Relaxed structures from a DFT study of PdP3 (Im-3)

They can include metastable forms and reference structures, such as a clean host or a free molecule. Learned potentials proposed many of the starting structures, and made any amorphous part.

A crystal (PdP3), relaxed in rev-vdW-DF2:
{"group": "Im-3", "cell": {"a": 8.203}, "sites": [["P", "24g", 0, 0.3631, 0.1357], ["Pd", "8c", 0.25, 0.25, 0.25]]}
